Relaxed crystal structures

FeAl2SiN4 (Pmn21), relaxed in r2SCAN:
{"group": "Pmn2_1", "cell": {"a": 6.327, "b": 5.286, "c": 4.995}, "sites": [["Al", "4b", 0.2495, 0.3311, 0], ["Fe", "2a", 0.5, 0.8283, 0.985], ["Si", "2a", 0, 0.8262, 0.0022], ["N", "4b", 0.2209, 0.6686, 0.8779], ["N", "2a", 0, 0.1474, 0.915], ["N", "2a", 0.5, 0.2013, 0.851]]}

MgFeSi2N4 (Pc), relaxed in r2SCAN:
{"group": "Pn", "cell": {"a": 4.992, "b": 5.241, "c": 6.435, "beta": 90.14}, "sites": [["Fe", "2a", 0.995, 0.8248, 0.623], ["Mg", "2a", 0.5011, 0.6665, 0.3768], ["Si", "2a", 0.0105, 0.8248, 0.1264], ["Si", "2a", 0.5104, 0.681, 0.8762], ["N", "2a", 0.3565, 0.802, 0.0963], ["N", "2a", 0.8575, 0.7042, 0.9059], ["N", "2a", 0.4187, 0.8556, 0.6563], ["N", "2a", 0.9237, 0.6429, 0.346]]}

MnFeSi2N4 (Pc), relaxed in r2SCAN:
{"group": "Pn", "cell": {"a": 5.041, "b": 5.215, "c": 6.4, "beta": 90.05}, "sites": [["Fe", "2a", 0.997, 0.8228, 0.623], ["Mn", "2a", 0.5029, 0.6701, 0.3759], ["Si", "2a", 0.0047, 0.8242, 0.1256], ["Si", "2a", 0.5048, 0.6814, 0.8765], ["N", "2a", 0.3485, 0.8067, 0.0953], ["N", "2a", 0.8491, 0.7023, 0.9057], ["N", "2a", 0.4101, 0.8571, 0.6576], ["N", "2a", 0.918, 0.642, 0.3462]]}

FeSiN2 (Cc), relaxed in r2SCAN:
{"group": "Cc", "cell": {"a": 6.342, "b": 6.365, "c": 5.08, "beta": 126.93}, "sites": [["Fe", "4a", 0, 0.1036, 0], ["Si", "4a", 0.0155, 0.374, 0.4926], ["N", "4a", 0.1034, 0.3995, 0.2282], ["N", "4a", 0.1745, 0.1594, 0.7545]]}

MgFeSi2N4 (P21), relaxed in r2SCAN:
{"group": "P2_1", "cell": {"a": 6.425, "b": 4.984, "c": 5.241, "beta": 89.64}, "sites": [["Fe", "2a", 0.6122, 0.995, 0.0709], ["Mg", "2a", 0.8721, 0.9976, 0.5834], ["Si", "2a", 0.1244, 0.0084, 0.073], ["Si", "2a", 0.3751, 0.0052, 0.5683], ["N", "2a", 0.0981, 0.3561, 0.0445], ["N", "2a", 0.4056, 0.3519, 0.5561], ["N", "2a", 0.6582, 0.4104, 0.1099], ["N", "2a", 0.8461, 0.4204, 0.6068]]}

FeAl2Te4 (I-4), relaxed in r2SCAN:
{"group": "I-4", "cell": {"a": 6.118, "c": 11.699}, "sites": [["Fe", "2a", 0, 0, 0], ["Al", "2b", 0, 0, 0.5], ["Al", "2c", 0, 0.5, 0.25], ["Te", "8g", 0.2599, 0.2432, 0.1305]]}

ZnFeSi2N4 (P21), relaxed in r2SCAN:
{"group": "P2_1", "cell": {"a": 6.317, "b": 5.009, "c": 5.229, "beta": 89.54}, "sites": [["Fe", "2a", 0.616, 0.995, 0.0727], ["Zn", "2a", 0.8737, 1.0007, 0.5842], ["Si", "2a", 0.1233, 0.0026, 0.0735], ["Si", "2a", 0.3745, 0.0004, 0.5702], ["N", "2a", 0.0976, 0.349, 0.0528], ["N", "2a", 0.4007, 0.3471, 0.5541], ["N", "2a", 0.6563, 0.4075, 0.1089], ["N", "2a", 0.8483, 0.4075, 0.6067]]}
